Relaxed structures: R-3m KHoS2(10-14) on Pm-3m BaSnO3(100)

1 cell of KHoS2(10-14) on 2 of BaSnO3(100), with [1-210] along [010]; the film is strained by +3.1% and −4.3% in the plane and +0.7% along its normal. The learned potential PET-MAD placed the film on the substrate, for up to three pairs of terminations. DFT then relaxed up to 6 Å on each side of the interface, with the rest of the substrate held and the rest of the film rigid, and the same atoms of each slab alone.

The interface (10 Ba, 7 Ho, 7 K, 30 O, 14 S and 10 Sn atoms), relaxed in r2SCAN+rVV10:
78
Lattice="4.1233 0 0 0 8.2465 0 0 0 51.84" pbc="T T F"
O 2.059 2.06 6.544
O 2.059 6.183 6.544
Ba 0.001 4.122 6.668
Ba 0.001 8.245 6.668
O 0 2.06 8.604
Sn 2.061 2.059 8.583
O 2.062 4.122 8.604
O 0 6.183 8.604
Sn 2.061 6.183 8.583
O 2.062 8.245 8.604
O 2.061 2.062 10.653
Ba 4.121 4.12 10.682
O 2.061 6.185 10.653
Ba 4.121 8.244 10.682
O 2.062 0 12.717
O 0 2.062 12.717
Sn 2.062 2.062 12.717
O 2.062 4.123 12.717
O 0 6.185 12.717
Sn 2.062 6.185 12.717
Ba 0 0 14.778
O 2.062 2.062 14.778
Ba 0 4.123 14.778
O 2.062 6.185 14.778
O 2.062 0 16.84
O 0 2.062 16.84
Sn 2.062 2.062 16.84
O 2.062 4.123 16.84
O 0 6.185 16.84
Sn 2.062 6.185 16.84
Ba 0 0 18.902
O 2.062 2.062 18.902
Ba 0 4.123 18.902
O 2.062 6.185 18.902
O 2.062 4.123 20.947
O 2.062 0.001 20.968
O 0 2.049 20.965
Sn 2.062 2.062 20.96
O 0 6.201 20.963
Sn 2.062 6.186 20.959
Ba 0 0.005 23.005
O 2.062 2.08 23.024
Ba 0 4.123 23
O 2.062 6.162 23.019
O 2.062 8.234 24.943
Sn 2.062 2.032 25.091
O 0 2.309 25.101
Sn 2.062 6.21 25.083
O 2.062 4.142 25.159
O 0 5.951 25.157
Ho 0.001 4.101 26.816
K 0.001 8.236 27.301
S 2.062 2.293 27.504
S 2.062 5.946 27.563
S 0.001 4.067 29.904
Ho 2.063 5.784 30.299
K 2.063 1.735 30.414
S 0.001 7.634 30.514
S 2.063 5.698 33.004
K 0.001 3.415 33.217
Ho 0.001 7.538 33.217
S 2.062 1.134 33.433
S 0.002 7.476 35.947
Ho 2.062 1.069 36.16
K 2.062 5.193 36.16
S 0 2.912 36.377
S 2.063 1.007 38.891
Ho 0.001 2.847 39.104
K 0.001 6.97 39.104
S 2.062 4.689 39.32
S 0.001 2.809 41.87
K 2.064 0.538 42.079
Ho 2.062 4.603 42.078
S 4.122 6.465 42.177
S 2.063 4.683 44.824
Ho 4.122 6.558 44.814
K 0.004 2.347 45.231
S 2.062 8.237 45.217

The strained slab of R-3m KHoS2(10-14) alone (7 Ho, 7 K and 14 S atoms), relaxed in r2SCAN+rVV10:
28
Lattice="4.1233 0 0 0 8.2465 0 0 0 32" pbc="T T F"
K 0.005 8.084 6.949
S 2.066 2.219 6.97
Ho 0.004 3.887 7.389
S 2.066 5.742 7.375
S 0.004 3.967 9.991
K 2.066 1.633 10.098
Ho 2.066 5.817 10.105
S 0.004 7.595 10.308
S 2.066 5.721 12.843
K 0.004 3.438 13.056
Ho 0.004 7.562 13.056
S 2.065 1.157 13.272
S 0.005 7.499 15.786
Ho 2.066 1.093 15.999
K 2.066 5.216 15.999
S 0.003 2.935 16.215
S 2.066 1.03 18.729
Ho 0.004 2.87 18.943
K 0.004 6.993 18.943
S 2.065 4.712 19.159
S 0.004 2.832 21.708
K 2.067 0.561 21.918
Ho 2.065 4.626 21.916
S 0.002 6.489 22.016
S 2.066 4.706 24.663
Ho 0.002 6.581 24.652
S 2.066 0.013 25.056
K 0.007 2.37 25.07

The interface (10 Ba, 7 Ho, 7 K, 30 O, 14 S and 10 Sn atoms), relaxed in r2SCAN+rVV10:
78
Lattice="4.1233 0 0 0 8.2465 0 0 0 53.76" pbc="T T F"
Sn 2.06 2.06 7.328
O 4.122 2.059 7.309
O 2.064 4.122 7.309
Sn 2.06 6.184 7.328
O 4.122 6.182 7.309
O 2.064 8.245 7.309
Ba 4.122 4.12 9.3
Ba 4.122 8.243 9.3
O 2.062 2.061 9.354
O 2.062 6.184 9.354
O 0.001 2.061 11.41
Sn 2.062 2.06 11.416
O 2.064 4.122 11.411
O 0.001 6.184 11.41
Sn 2.062 6.183 11.416
O 2.064 8.245 11.411
Ba 0 0 13.47
O 2.062 2.062 13.47
Ba 0 4.123 13.47
O 2.062 6.185 13.47
O 2.062 0 15.532
O 0 2.062 15.532
Sn 2.062 2.062 15.532
O 2.062 4.123 15.532
O 0 6.185 15.532
Sn 2.062 6.185 15.532
Ba 0 0 17.594
O 2.062 2.062 17.594
Ba 0 4.123 17.594
O 2.062 6.185 17.594
O 2.062 0 19.655
O 0 2.062 19.655
Sn 2.062 2.062 19.655
O 2.062 4.123 19.655
O 0 6.185 19.655
Sn 2.062 6.185 19.655
O 2.062 2.063 21.702
Ba 0 4.141 21.689
O 2.062 6.186 21.735
Ba 0 8.229 21.691
O 0 2.051 23.666
Sn 2.062 2.058 23.746
O 2.062 4.151 23.751
O 0 6.194 23.84
Sn 2.062 6.191 23.847
O 2.062 8.222 23.756
Ba 0 4.043 25.63
Ba 0 0.081 25.674
O 2.062 2.054 25.763
O 2.062 6.211 26.027
Ho 2.062 6.155 28.349
K 2.063 2.092 28.57
S 0.001 4.416 28.551
S 0.001 8.009 28.683
S 2.063 6.191 31.183
K 0.002 3.875 31.541
Ho 0.002 7.94 31.45
S 2.063 1.527 31.674
S 0.002 7.857 34.175
Ho 2.063 1.451 34.389
K 2.063 5.574 34.389
S 0 3.293 34.605
S 2.064 1.389 37.119
Ho 0.001 3.229 37.332
K 0.001 7.352 37.332
S 2.062 5.071 37.548
S 0.002 3.166 40.062
K 2.063 0.883 40.275
Ho 2.063 5.006 40.275
S 0 6.849 40.491
S 2.063 4.968 43.041
Ho 0.001 6.762 43.249
S 2.061 0.378 43.349
K 0.003 2.697 43.251
Ho 2.061 0.471 45.985
S 0.002 6.842 45.996
S 0.001 2.15 46.389
K 2.066 4.506 46.403
